Relaxed point defects in GaBeSiN3 (P21)

Each is one defect in a periodic cell, named by the atoms that it adds and removes. Nearby atoms may have rearranged, and its site needn't be the most stable one. Unless it was free, the lattice is the bulk crystal's, which may come from another functional.

One N vacancy (Be16Ga16N47Si16, charge +3), loosely relaxed in r2SCAN:
95
Lattice="0 9.6959 0 -4.4638 4.8479 -7.7482 -7.4422 4.8479 7.7464" pbc="T T T"
Ga -4.475 7.304 -6.851
Ga -4.489 12.145 -6.866
N -4.461 9.233 -6.737
N -4.484 14.058 -6.74
N -5.948 6.624 -5.889
Si -5.955 9.749 -5.933
N -5.953 11.475 -5.892
Si -5.962 14.584 -5.937
N -2.922 4.217 -4.276
Be -5.991 7.254 -4.281
N -5.996 9.121 -4.295
Be -6 12.126 -4.289
Si -2.992 12.09 -4.264
N -5.994 13.942 -4.31
Si -3.009 6.588 -4.242
Si -7.483 9.691 -3.493
N -7.484 11.468 -3.471
Si -7.454 14.535 -3.494
N -7.481 16.317 -3.477
Be -4.56 4.731 -3.435
N -4.48 6.647 -3.437
N -4.445 11.532 -3.434
Be -4.832 9.852 -3.31
N -1.489 9.049 -1.916
N -7.436 9.05 -1.891
N -4.463 9.058 -1.909
N -7.424 13.896 -1.888
N -4.468 4.191 -1.841
N -1.475 4.174 -1.85
Be -7.436 7.308 -1.831
Si -4.466 7.316 -1.814
Be -1.492 7.284 -1.821
Be -7.436 12.155 -1.822
Si -4.469 12.162 -1.777
Be -1.496 2.472 -1.741
N -5.923 6.814 -1.002
N -3.002 6.824 -0.992
N -5.931 11.639 -0.992
N -8.962 11.66 -0.969
N -3.002 11.655 -0.968
N -8.965 16.5 -0.98
Ga -2.974 4.89 -0.893
Ga -8.913 9.735 -0.912
Ga -5.978 9.717 -0.872
Ga -2.983 9.741 -0.906
Ga -8.91 14.574 -0.945
Ga -5.964 14.583 -0.893
Ga -2.993 2.459 0.913
Ga -8.908 7.315 0.876
Ga -5.934 7.297 0.881
Ga -2.993 7.306 0.9
Ga -8.926 12.147 0.896
Ga -5.946 12.146 0.889
N -2.934 4.386 0.973
N -8.891 9.227 0.964
N -5.97 9.22 0.986
N -2.941 9.233 0.954
N -8.93 14.084 0.98
N -5.991 14.073 0.98
Be -10.414 14.731 1.435
Be -10.396 9.651 1.737
Be -4.474 4.887 1.81
N -7.435 6.625 1.849
Si -7.425 9.734 1.8
Be -4.469 9.735 1.815
Si -7.44 14.598 1.779
N -4.474 6.624 1.879
N -10.429 11.452 1.85
N -7.444 11.469 1.858
N -4.478 11.474 1.879
N -10.422 16.325 1.873
Be -7.363 7.302 3.426
N -7.431 9.079 3.428
N -7.476 13.937 3.411
N -4.443 4.192 3.461
Si -4.46 7.266 3.483
N -4.43 9.044 3.464
Be -7.424 12.068 3.464
Si -4.471 12.099 3.486
Be -5.853 4.847 4.283
N -8.948 6.664 4.279
N -5.926 6.672 4.304
Si -8.847 9.585 4.29
Be -5.924 9.682 4.264
N -8.948 11.378 4.292
N -5.936 11.527 4.3
Si -8.543 14.725 4.437
N -5.964 4.2 5.887
Si -5.954 7.308 5.939
N -5.962 9.042 5.888
Si -5.958 12.154 5.929
N -7.424 6.787 6.763
Ga -7.443 9.728 6.84
N -7.43 11.652 6.751
Ga -7.408 14.564 6.917

One N vacancy (Be16Ga16N47Si16, charge -3), loosely relaxed in r2SCAN:
95
Lattice="0 9.6959 0 -4.4638 4.8479 -7.7482 -7.4422 4.8479 7.7464" pbc="T T T"
Ga -4.442 12.115 -6.868
Ga -4.361 7.308 -6.845
N -4.605 9.22 -6.762
N -4.485 14.041 -6.777
Si -5.929 14.585 -5.96
N -5.929 6.621 -5.92
Si -6 9.735 -5.93
N -5.958 11.473 -5.895
N -2.938 4.143 -4.264
Be -5.954 7.244 -4.285
Si -2.979 7.21 -4.252
N -2.966 9.01 -4.251
N -5.992 9.108 -4.297
Be -5.959 12.112 -4.279
Si -2.963 12.063 -4.265
N -5.97 13.954 -4.338
Be -4.473 4.817 -3.471
Si -7.449 9.691 -3.476
Be -4.464 9.661 -3.467
N -7.473 11.468 -3.489
Si -7.442 14.531 -3.511
N -7.465 16.318 -3.503
N -4.454 6.667 -3.419
N -4.438 11.515 -3.441
N -7.426 13.875 -1.96
N -1.467 4.199 -1.871
N -1.474 9.038 -1.89
N -7.437 9.088 -1.872
Be -1.461 2.458 -1.817
N -4.486 4.197 -1.85
Be -7.459 7.329 -1.837
Si -4.482 7.293 -1.796
Be -1.472 7.289 -1.822
N -4.476 9.032 -1.843
Be -7.461 12.179 -1.807
Si -4.476 12.162 -1.81
N -8.943 16.608 -1.087
N -5.943 6.795 -0.99
N -3.011 6.798 -0.965
N -5.923 11.638 -0.992
N -3.004 11.656 -0.981
Ga -2.972 4.863 -0.903
Ga -5.964 9.719 -0.874
Ga -2.96 9.725 -0.926
N -8.933 11.72 -0.941
Ga -6.049 14.548 -0.855
Ga -8.928 9.798 -0.844
Ga -8.895 14.613 -0.716
Ga -8.916 7.189 0.836
Ga -2.984 2.449 0.902
Ga -5.985 7.252 0.906
Ga -2.993 7.312 0.902
Ga -5.998 12.129 0.908
N -2.968 4.379 0.978
N -8.907 9.156 0.975
N -5.988 9.188 0.991
N -2.936 9.236 0.95
Ga -9.024 12.735 1.006
N -5.808 14.041 1.01
Si -7.435 14.426 1.667
Be -4.439 4.87 1.822
Be -10.399 9.7 1.822
Si -7.471 9.726 1.803
Be -4.482 9.723 1.809
Be -10.548 14.466 1.77
N -7.447 6.537 1.873
N -4.469 6.629 1.88
N -10.447 11.371 1.948
N -7.445 11.422 1.865
N -4.47 11.457 1.873
N -10.426 16.242 1.876
N -4.419 9.045 3.426
N -7.489 9.073 3.427
Be -7.434 12.104 3.436
N -4.411 4.191 3.478
Be -7.44 7.21 3.463
Si -4.464 7.266 3.485
Si -4.464 12.108 3.477
N -7.416 13.949 3.477
Be -5.955 9.689 4.243
Si -8.9 14.494 4.222
Be -5.961 4.852 4.273
N -5.907 6.687 4.305
Si -8.926 9.656 4.258
N -8.975 11.439 4.304
N -5.929 11.548 4.278
N -8.966 16.283 4.281
N -5.949 9.068 5.79
N -5.95 4.246 5.896
Si -5.911 7.356 5.944
Si -5.942 12.198 5.903
N -7.399 11.649 6.741
N -7.398 6.818 6.753
Ga -7.44 14.589 6.842
Ga -7.368 9.705 6.855

One N vacancy (Be16Ga16N47Si16, charge +1), loosely relaxed in r2SCAN:
95
Lattice="0 9.6959 0 -4.4638 4.8479 -7.7482 -7.4422 4.8479 7.7464" pbc="T T T"
Ga -4.475 12.109 -6.879
Ga -4.323 7.292 -6.79
N -4.469 9.229 -6.746
N -4.456 14.065 -6.749
N -5.878 6.624 -5.898
Si -5.947 9.726 -5.934
N -5.95 11.465 -5.895
Si -5.93 14.58 -5.93
N -2.943 4.186 -4.291
Be -5.96 7.267 -4.278
N -5.982 9.107 -4.302
N -2.936 9.075 -4.277
Be -5.957 12.106 -4.27
N -5.974 13.953 -4.305
Si -2.98 7.329 -4.221
Si -2.977 12.082 -4.243
Be -4.469 4.827 -3.478
N -4.428 6.687 -3.471
Si -7.448 9.685 -3.493
Be -4.487 9.697 -3.465
N -7.483 11.466 -3.466
Si -7.443 14.53 -3.498
N -7.473 16.314 -3.487
N -4.438 11.531 -3.437
N -4.464 4.203 -1.862
N -1.484 4.21 -1.895
N -7.436 9.05 -1.884
N -4.466 9.048 -1.858
N -1.473 9.054 -1.883
N -7.43 13.898 -1.889
Be -1.489 2.467 -1.801
Be -7.436 7.306 -1.832
Si -4.465 7.315 -1.811
Be -1.493 7.317 -1.811
Be -7.431 12.16 -1.813
Si -4.469 12.162 -1.804
N -5.927 6.799 -1.005
N -3.003 6.812 -0.983
N -5.932 11.649 -0.994
N -3.002 11.66 -0.976
N -8.962 16.493 -0.987
Ga -2.968 4.88 -0.901
Ga -8.925 9.726 -0.916
Ga -5.961 9.726 -0.898
Ga -2.966 9.734 -0.905
N -8.977 11.653 -0.95
Ga -8.919 14.558 -0.909
Ga -5.958 14.569 -0.895
Ga -2.954 2.449 0.899
Ga -8.923 7.267 0.879
Ga -5.944 7.298 0.885
Ga -2.987 7.306 0.903
Ga -5.969 12.143 0.885
Ga -9.048 12.151 0.94
N -2.936 4.377 0.97
N -8.928 9.228 0.977
N -5.993 9.23 0.986
N -2.924 9.241 0.971
N -8.914 14.084 0.98
N -5.981 14.067 0.986
Be -4.467 4.878 1.815
N -7.436 6.618 1.848
Be -10.412 9.351 1.795
Si -7.451 9.733 1.81
Be -4.468 9.734 1.818
N -7.5 11.473 1.841
Be -10.42 14.606 1.81
Si -7.436 14.575 1.807
N -4.474 6.627 1.878
N -4.473 11.478 1.869
N -10.427 16.343 1.878
N -7.476 9.106 3.435
N -7.467 13.954 3.439
N -4.43 4.195 3.464
Be -7.437 7.26 3.472
Si -4.465 7.261 3.489
N -4.43 9.043 3.463
Be -7.439 12.115 3.461
Si -4.464 12.109 3.48
Si -8.931 9.678 4.243
N -8.983 11.466 4.22
Be -5.946 4.833 4.267
N -5.928 6.681 4.304
Be -5.948 9.682 4.264
N -5.931 11.531 4.289
Si -8.909 14.544 4.261
N -8.959 16.319 4.285
N -5.959 4.192 5.888
Si -5.958 7.31 5.934
N -5.958 9.043 5.883
Si -5.96 12.152 5.923
N -7.428 11.634 6.737
N -7.402 6.803 6.792
Ga -7.447 9.699 6.853
Ga -7.438 14.575 6.852

One N vacancy (Be16Ga16N47Si16, charge -1), loosely relaxed in r2SCAN:
95
Lattice="0 9.6959 0 -4.4638 4.8479 -7.7482 -7.4422 4.8479 7.7464" pbc="T T T"
Ga -4.134 7.284 -6.851
Ga -4.446 12.141 -6.859
N -4.476 9.236 -6.743
N -4.443 14.09 -6.743
N -5.816 6.648 -5.921
Si -5.928 9.722 -5.935
N -5.934 11.471 -5.897
Si -5.905 14.613 -5.932
Si -3.031 7.106 -4.259
Be -5.917 7.256 -4.272
N -2.948 8.99 -4.284
N -5.974 9.1 -4.3
Be -5.945 12.099 -4.282
N -5.97 13.957 -4.311
N -2.94 4.157 -4.224
Si -2.975 12.073 -4.234
Be -4.454 9.642 -3.472
Si -7.435 9.684 -3.5
N -7.455 11.465 -3.512
Si -7.434 14.538 -3.507
N -7.479 16.317 -3.493
Be -4.48 4.832 -3.435
N -4.44 11.514 -3.429
N -4.506 6.646 -3.346
N -1.475 4.188 -1.865
N -7.433 9.049 -1.889
N -1.476 9.031 -1.875
Be -7.429 12.154 -1.859
N -7.42 13.91 -1.902
Be -1.475 2.439 -1.827
N -4.469 4.188 -1.827
Be -7.439 7.311 -1.823
Si -4.479 7.308 -1.763
Be -1.487 7.295 -1.806
N -4.47 9.042 -1.83
Si -4.466 12.15 -1.797
N -8.902 11.648 -1.119
N -5.952 6.808 -0.954
N -5.936 11.649 -0.995
N -3.002 11.649 -0.972
N -8.964 16.512 -0.988
Ga -2.961 4.872 -0.888
N -3.01 6.803 -0.943
Ga -8.929 9.747 -0.921
Ga -5.969 9.731 -0.892
Ga -2.957 9.727 -0.903
Ga -8.916 14.574 -0.92
Ga -5.963 14.574 -0.881
Ga -9.168 12.179 0.791
Ga -2.915 2.449 0.905
Ga -8.949 7.298 0.896
Ga -5.96 7.321 0.912
Ga -2.97 7.319 0.918
Ga -6.008 12.146 0.892
N -2.934 4.38 0.985
N -8.954 9.257 0.984
N -6.008 9.256 1
N -2.916 9.257 0.982
N -8.882 14.129 0.951
N -5.974 14.074 0.998
Be -4.462 4.88 1.812
Si -7.488 9.767 1.811
Be -4.469 9.751 1.817
N -7.573 11.502 1.811
Be -10.415 14.567 1.821
Si -7.444 14.584 1.803
N -7.447 6.633 1.853
N -4.471 6.636 1.867
Be -10.435 9.626 1.917
N -4.475 11.494 1.86
N -10.428 16.327 1.893
N -7.482 9.112 3.434
N -7.474 13.949 3.433
N -4.426 4.199 3.464
Be -7.452 7.248 3.466
Si -4.456 7.26 3.477
N -4.423 9.046 3.457
Be -7.497 12.109 3.459
Si -4.467 12.114 3.474
Si -8.948 14.486 4.247
Be -5.961 4.836 4.257
N -5.929 6.684 4.254
Si -8.924 9.676 4.285
Be -5.956 9.684 4.261
N -8.949 11.444 4.336
N -5.933 11.533 4.282
N -8.976 16.278 4.268
N -5.961 4.194 5.878
Si -5.955 7.298 5.893
N -5.953 9.044 5.872
Si -5.965 12.156 5.922
N -7.439 6.789 6.662
N -7.409 11.635 6.762
Ga -7.443 14.591 6.842
Ga -7.435 9.692 6.875

One N vacancy (Be16Ga16N47Si16, charge +2, atomic moments summing to 0.4 μB), loosely relaxed in r2SCAN:
95
Lattice="0 9.6959 0 -4.4638 4.8479 -7.7482 -7.4422 4.8479 7.7464" pbc="T T T"
Ga -4.466 7.295 -6.857
Ga -4.478 12.153 -6.864
N -4.465 9.225 -6.745
N -4.481 14.07 -6.75
N -5.944 6.626 -5.89
Si -5.949 9.746 -5.935
N -5.948 11.474 -5.893
Si -5.952 14.585 -5.938
N -2.934 4.157 -4.279
Be -5.975 7.258 -4.277
N -5.994 9.122 -4.295
Be -5.985 12.123 -4.284
Si -2.985 12.07 -4.263
N -5.979 13.951 -4.309
Si -2.956 6.993 -4.233
Be -4.484 4.765 -3.474
Si -7.481 9.691 -3.49
N -7.484 11.468 -3.472
Si -7.443 14.533 -3.497
N -7.473 16.316 -3.474
N -4.444 6.685 -3.441
N -4.452 11.517 -3.435
Be -4.796 9.829 -3.318
N -4.464 4.194 -1.857
N -1.48 4.176 -1.872
N -1.485 9.029 -1.89
N -7.436 9.051 -1.887
N -4.472 9.058 -1.884
N -7.424 13.895 -1.89
Be -1.49 2.449 -1.781
Be -7.435 7.308 -1.827
Si -4.467 7.316 -1.806
Be -1.483 7.283 -1.805
Be -7.438 12.154 -1.823
Si -4.468 12.161 -1.789
N -5.925 6.807 -0.999
N -3.006 6.815 -0.98
N -5.931 11.643 -0.991
N -8.961 11.655 -0.975
N -3.004 11.653 -0.971
N -8.96 16.5 -0.977
Ga -2.969 4.882 -0.901
Ga -8.921 9.728 -0.906
Ga -5.981 9.721 -0.867
Ga -2.975 9.734 -0.902
Ga -8.911 14.574 -0.941
Ga -5.957 14.576 -0.9
Ga -2.987 2.457 0.908
Ga -8.917 7.314 0.887
Ga -5.939 7.293 0.887
Ga -2.99 7.305 0.904
Ga -8.92 12.142 0.888
Ga -5.943 12.144 0.891
N -2.932 4.385 0.972
N -8.901 9.231 0.973
N -5.973 9.217 0.993
N -2.94 9.233 0.963
N -8.915 14.079 0.971
N -5.982 14.07 0.978
Be -10.408 14.698 1.484
Be -4.47 4.884 1.814
N -7.437 6.617 1.85
Be -10.408 9.681 1.802
Si -7.433 9.729 1.809
Be -4.467 9.733 1.819
Si -7.432 14.586 1.79
N -4.473 6.623 1.881
N -10.417 11.474 1.87
N -7.436 11.464 1.856
N -4.473 11.473 1.88
N -10.425 16.309 1.867
N -7.458 9.082 3.435
N -7.452 13.93 3.42
N -4.439 4.19 3.462
Be -7.402 7.262 3.452
Si -4.464 7.265 3.486
N -4.427 9.044 3.465
Be -7.412 12.076 3.468
Si -4.464 12.1 3.488
Be -5.907 4.84 4.28
N -5.925 6.674 4.302
Si -8.906 9.612 4.262
Be -5.939 9.677 4.265
N -8.936 11.408 4.297
N -5.924 11.523 4.303
Si -8.755 14.58 4.327
N -8.962 16.304 4.276
N -5.96 4.194 5.888
Si -5.956 7.305 5.934
N -5.958 9.039 5.887
Si -5.956 12.151 5.932
N -7.421 6.79 6.76
Ga -7.448 9.718 6.831
N -7.421 11.642 6.757
Ga -7.426 14.566 6.878

One N vacancy (Be16Ga16N47Si16, charge -2, atomic moments summing to 0.5 μB), loosely relaxed in r2SCAN:
95
Lattice="0 9.6959 0 -4.4638 4.8479 -7.7482 -7.4422 4.8479 7.7464" pbc="T T T"
Ga -4.47 12.075 -6.9
N -4.511 13.986 -6.781
N -4.45 9.181 -6.717
Ga -3.935 7.122 -6.453
N -5.852 6.603 -5.895
Si -5.906 9.686 -5.935
N -5.941 11.433 -5.89
Si -5.919 14.58 -5.939
N -2.959 4.185 -4.286
Be -5.923 7.241 -4.267
Si -3.121 7.307 -4.278
N -5.973 9.092 -4.291
Be -5.944 12.095 -4.285
Si -2.976 12.099 -4.258
N -5.978 13.943 -4.309
N -2.959 9.138 -4.195
Be -4.474 4.852 -3.459
Si -7.432 9.679 -3.501
N -7.452 11.461 -3.514
Si -7.438 14.533 -3.508
N -7.491 16.311 -3.482
Be -4.451 9.703 -3.447
N -4.442 11.542 -3.433
N -4.517 6.664 -3.327
N -1.489 4.214 -1.901
N -7.435 9.048 -1.89
N -1.462 9.045 -1.867
Be -7.428 12.152 -1.863
N -7.416 13.907 -1.904
Be -1.45 2.463 -1.83
N -4.467 4.199 -1.837
Be -7.453 7.309 -1.822
Si -4.491 7.316 -1.752
Be -1.497 7.301 -1.842
N -4.477 9.051 -1.814
Si -4.459 12.161 -1.8
N -8.891 11.649 -1.128
N -5.928 11.654 -1
N -2.997 11.653 -0.979
N -8.974 16.502 -1.003
Ga -2.956 4.877 -0.894
N -5.961 6.81 -0.943
N -3.013 6.808 -0.949
Ga -8.938 9.745 -0.92
Ga -5.975 9.736 -0.886
Ga -2.952 9.726 -0.898
Ga -8.919 14.567 -0.924
Ga -5.963 14.575 -0.882
Ga -9.108 12.162 0.799
Ga -2.887 2.435 0.901
Ga -8.94 7.271 0.885
Ga -5.956 7.321 0.921
Ga -2.962 7.302 0.919
Ga -5.983 12.146 0.889
N -8.858 14.151 0.943
N -2.924 4.367 0.978
N -8.921 9.206 0.957
N -2.94 9.236 0.983
N -5.996 9.251 1.002
N -5.962 14.074 1
Be -4.45 4.873 1.811
Be -10.477 9.606 1.778
Be -4.466 9.746 1.814
Si -7.484 9.758 1.798
N -7.531 11.492 1.802
Be -10.412 14.564 1.84
Si -7.435 14.593 1.805
N -7.434 6.638 1.868
N -4.465 6.627 1.869
N -4.462 11.49 1.858
N -10.43 16.326 1.878
N -7.493 9.135 3.43
Be -7.524 12.128 3.432
N -7.484 13.964 3.437
N -4.424 4.195 3.463
Be -7.45 7.27 3.476
Si -4.456 7.255 3.479
N -4.426 9.042 3.457
Si -4.47 12.109 3.473
Si -8.964 9.711 4.241
N -9.029 11.487 4.231
Be -5.964 4.837 4.266
N -8.959 6.638 4.265
N -5.923 6.684 4.256
Be -5.972 9.689 4.261
N -5.943 11.537 4.269
Si -8.933 14.553 4.278
N -5.971 4.185 5.882
Si -5.96 7.291 5.909
N -5.948 9.037 5.86
Si -5.983 12.143 5.915
N -7.428 6.808 6.667
N -7.43 11.581 6.719
Ga -7.437 9.606 6.9
Ga -7.438 14.629 6.871

One N vacancy (Be16Ga16N47Si16, charge -4, atomic moments summing to 0.5 μB), loosely relaxed in r2SCAN:
95
Lattice="0 9.6959 0 -4.4638 4.8479 -7.7482 -7.4422 4.8479 7.7464" pbc="T T T"
Ga -4.354 7.318 -6.852
Ga -4.447 12.136 -6.871
N -4.491 14.061 -6.783
N -4.571 9.224 -6.748
Si -5.932 14.594 -5.957
N -5.926 6.63 -5.92
Si -5.98 9.737 -5.934
N -5.957 11.476 -5.898
Be -5.955 7.248 -4.286
Si -2.974 7.225 -4.26
N -2.97 9.012 -4.264
N -5.987 9.111 -4.302
Be -5.962 12.113 -4.279
N -5.976 13.96 -4.332
N -2.941 4.173 -4.245
Si -2.974 12.094 -4.247
Be -4.475 4.829 -3.461
Si -7.447 9.688 -3.481
Be -4.458 9.663 -3.478
N -7.467 11.464 -3.5
Si -7.456 14.523 -3.489
N -7.463 16.311 -3.51
N -4.45 6.673 -3.425
N -4.447 11.529 -3.426
N -1.459 4.209 -1.858
N -1.48 9.047 -1.91
N -7.417 9.069 -1.885
N -7.454 13.866 -1.938
Be -1.458 2.465 -1.817
N -4.496 4.209 -1.838
Be -7.461 7.314 -1.836
Si -4.485 7.297 -1.798
Be -1.468 7.299 -1.83
N -4.474 9.038 -1.848
Be -7.478 12.162 -1.805
Si -4.488 12.174 -1.797
N -8.937 16.615 -1.092
N -5.94 6.794 -0.995
N -3.011 6.806 -0.97
N -8.938 11.609 -1.011
N -5.93 11.641 -0.983
N -3.009 11.665 -0.976
Ga -2.972 4.869 -0.9
Ga -8.934 9.716 -0.87
Ga -5.965 9.726 -0.874
Ga -2.956 9.733 -0.937
Ga -6.084 14.546 -0.834
Ga -8.935 14.561 -0.52
Ga -2.991 2.457 0.907
Ga -5.968 7.257 0.903
Ga -2.987 7.319 0.899
N -2.934 9.246 0.946
Ga -6.034 12.175 0.918
Ga -8.91 16.812 0.857
N -2.96 4.386 0.98
N -8.905 9.135 0.975
N -5.976 9.195 0.985
Ga -8.943 12.551 0.952
N -5.843 14.076 1.029
Si -7.57 14.491 1.619
Be -10.431 14.546 1.728
Be -4.456 4.878 1.821
Be -10.385 9.701 1.816
Si -7.468 9.693 1.806
Be -4.491 9.734 1.804
N -7.397 6.617 1.912
N -4.451 6.631 1.876
N -10.43 11.382 1.935
N -7.435 11.384 1.89
N -4.482 11.47 1.868
N -10.467 16.319 1.906
N -4.421 9.042 3.421
N -7.489 9.075 3.445
Be -7.429 12.105 3.435
N -4.409 4.186 3.476
Be -7.424 7.244 3.468
Si -4.465 7.262 3.48
Si -4.466 12.103 3.478
N -7.422 13.933 3.455
Be -5.978 4.837 4.244
Si -8.9 14.504 4.181
N -5.907 6.677 4.291
Si -8.919 9.669 4.271
Be -5.947 9.68 4.258
N -8.977 11.448 4.306
N -5.927 11.532 4.277
N -8.975 16.296 4.285
N -5.938 9.037 5.792
N -5.972 4.222 5.871
Si -5.903 7.327 5.932
Si -5.935 12.178 5.903
N -7.4 6.811 6.75
N -7.402 11.648 6.74
Ga -7.444 14.586 6.825
Ga -7.33 9.701 6.871

One Be vacancy (Be15Ga16N48Si16, charge -2), loosely relaxed in r2SCAN:
95
Lattice="0 9.6959 0 -4.4638 4.8479 -7.7482 -7.4422 4.8479 7.7464" pbc="T T T"
Ga -4.451 7.288 -6.867
Ga -4.451 12.135 -6.872
N -4.49 9.216 -6.765
N -4.49 14.061 -6.769
N -5.947 6.614 -5.909
Si -5.949 9.726 -5.944
N -5.948 11.463 -5.902
Si -5.947 14.576 -5.948
N -2.957 4.178 -4.291
Be -5.954 7.248 -4.273
N -2.94 9.034 -4.279
N -5.981 9.108 -4.314
Be -5.954 12.098 -4.277
Si -2.981 12.105 -4.26
N -5.977 13.945 -4.318
Si -2.976 7.237 -4.241
Be -4.459 4.84 -3.487
N -7.425 6.621 -3.486
N -4.486 6.694 -3.454
Si -7.445 9.675 -3.494
Be -4.453 9.674 -3.482
N -7.473 11.459 -3.473
Si -7.434 14.538 -3.499
N -4.444 11.526 -3.45
N -4.465 4.197 -1.865
N -1.477 4.176 -1.884
Be -1.485 7.291 -1.865
N -4.476 9.043 -1.858
N -1.484 9.044 -1.894
N -7.429 9.051 -1.882
N -7.432 13.897 -1.891
Be -1.488 2.452 -1.83
Be -7.438 7.299 -1.819
Si -4.483 7.305 -1.819
Be -7.441 12.15 -1.815
Si -4.467 12.155 -1.82
N -5.935 6.79 -0.994
N -3.011 11.647 -0.978
N -8.975 11.653 -0.989
N -5.917 11.657 -1.005
Ga -2.958 4.886 -0.921
N -3.037 6.81 -0.949
Ga -8.927 9.724 -0.894
Ga -5.962 9.735 -0.877
Ga -2.964 9.716 -0.917
Ga -8.923 14.581 -0.902
Ga -5.957 14.559 -0.889
N -8.946 16.505 -0.949
Ga -2.99 2.45 0.896
Ga -8.943 7.297 0.904
Ga -5.943 7.291 0.887
Ga -2.996 7.3 0.909
Ga -8.931 12.154 0.918
Ga -5.962 12.151 0.92
N -2.943 4.379 0.962
N -8.921 9.206 0.971
N -5.959 9.198 0.99
N -2.943 9.227 0.965
N -8.896 14.086 0.975
N -5.971 14.082 0.989
N -7.444 11.407 1.654
Be -4.473 4.874 1.826
N -7.435 6.646 1.83
Be -10.417 9.723 1.816
Si -7.444 9.749 1.797
Be -4.473 9.729 1.816
Be -10.414 14.567 1.823
Si -7.435 14.595 1.835
N -4.472 6.614 1.892
N -10.437 11.467 1.883
N -4.461 11.47 1.88
N -10.435 16.306 1.883
N -7.483 9.11 3.433
N -4.419 4.181 3.465
Be -7.452 7.265 3.461
Si -4.462 7.262 3.494
N -4.407 9.033 3.458
Si -4.462 12.081 3.507
N -7.448 14.139 3.456
Si -8.905 14.529 4.234
Be -5.986 4.823 4.253
N -5.917 6.706 4.301
Si -8.946 9.704 4.252
Be -5.943 9.72 4.274
N -8.994 16.33 4.286
N -9.149 11.388 4.386
N -5.753 11.423 4.382
N -5.948 4.182 5.881
Si -5.958 7.308 5.928
N -5.956 9.035 5.901
Si -5.94 12.133 5.899
N -7.42 6.78 6.746
N -7.413 11.64 6.745
Ga -7.449 9.719 6.837
Ga -7.442 14.545 6.832

One Be vacancy (Be15Ga16N48Si16, charge -1, atomic moments summing to 0.7 μB), loosely relaxed in r2SCAN:
95
Lattice="0 9.6959 0 -4.4638 4.8479 -7.7482 -7.4422 4.8479 7.7464" pbc="T T T"
Ga -4.457 7.291 -6.869
Ga -4.457 12.138 -6.872
N -4.489 9.218 -6.766
N -4.49 14.064 -6.771
N -5.947 6.615 -5.908
Si -5.949 9.728 -5.945
N -5.949 11.464 -5.903
Si -5.947 14.576 -5.948
N -2.957 4.178 -4.292
Be -5.954 7.253 -4.279
Si -2.997 7.255 -4.254
N -2.941 9.04 -4.282
N -5.979 9.108 -4.315
Be -5.954 12.099 -4.278
Si -2.987 12.102 -4.26
N -5.977 13.946 -4.318
Be -4.465 4.833 -3.486
N -7.43 6.618 -3.48
N -4.48 6.689 -3.453
Si -7.441 9.678 -3.495
Be -4.46 9.679 -3.481
N -7.472 11.461 -3.471
Si -7.432 14.531 -3.499
N -4.449 11.526 -3.447
N -4.468 4.195 -1.864
N -1.481 4.182 -1.883
Be -1.48 7.303 -1.856
N -7.428 9.05 -1.884
N -4.475 9.043 -1.859
N -1.484 9.046 -1.894
N -7.43 13.896 -1.89
Be -1.492 2.452 -1.828
Be -7.433 7.302 -1.819
Si -4.481 7.306 -1.818
Be -7.439 12.151 -1.815
Si -4.469 12.154 -1.817
N -5.933 6.791 -0.994
N -3.028 6.806 -0.963
N -3.012 11.648 -0.979
N -8.966 11.653 -0.976
N -5.924 11.653 -0.994
N -8.949 16.502 -0.964
Ga -2.964 4.881 -0.916
Ga -8.924 9.722 -0.901
Ga -5.959 9.728 -0.883
Ga -2.965 9.717 -0.915
Ga -8.919 14.575 -0.902
Ga -5.957 14.561 -0.89
Ga -2.985 2.45 0.892
Ga -8.946 7.296 0.9
Ga -5.94 7.29 0.885
Ga -2.992 7.3 0.903
Ga -8.944 12.161 0.92
Ga -5.949 12.155 0.916
N -2.945 4.379 0.963
N -8.917 9.212 0.97
N -5.962 9.203 0.99
N -2.944 9.227 0.964
N -8.893 14.086 0.977
N -5.975 14.08 0.992
N -7.445 11.398 1.687
Be -4.47 4.877 1.823
N -7.438 6.645 1.828
Be -10.422 9.724 1.814
Si -7.441 9.714 1.806
Be -4.468 9.726 1.817
Be -10.418 14.572 1.819
Si -7.434 14.597 1.833
N -4.471 6.616 1.888
N -10.438 11.469 1.882
N -4.46 11.469 1.878
N -10.437 16.31 1.879
N -7.481 9.105 3.443
N -4.418 4.184 3.464
Be -7.452 7.25 3.471
Si -4.459 7.26 3.493
N -4.409 9.033 3.458
Si -4.438 12.096 3.491
N -7.445 14.137 3.463
Si -8.912 14.535 4.239
Be -5.976 4.83 4.258
N -5.912 6.701 4.306
Si -8.951 9.678 4.25
Be -5.936 9.695 4.273
N -8.996 16.331 4.285
N -9.149 11.393 4.374
N -5.747 11.42 4.373
N -5.951 4.186 5.881
Si -5.957 7.307 5.933
N -5.954 9.037 5.901
Si -5.948 12.146 5.912
N -7.42 6.787 6.746
N -7.416 11.642 6.738
Ga -7.449 9.718 6.84
Ga -7.445 14.553 6.833
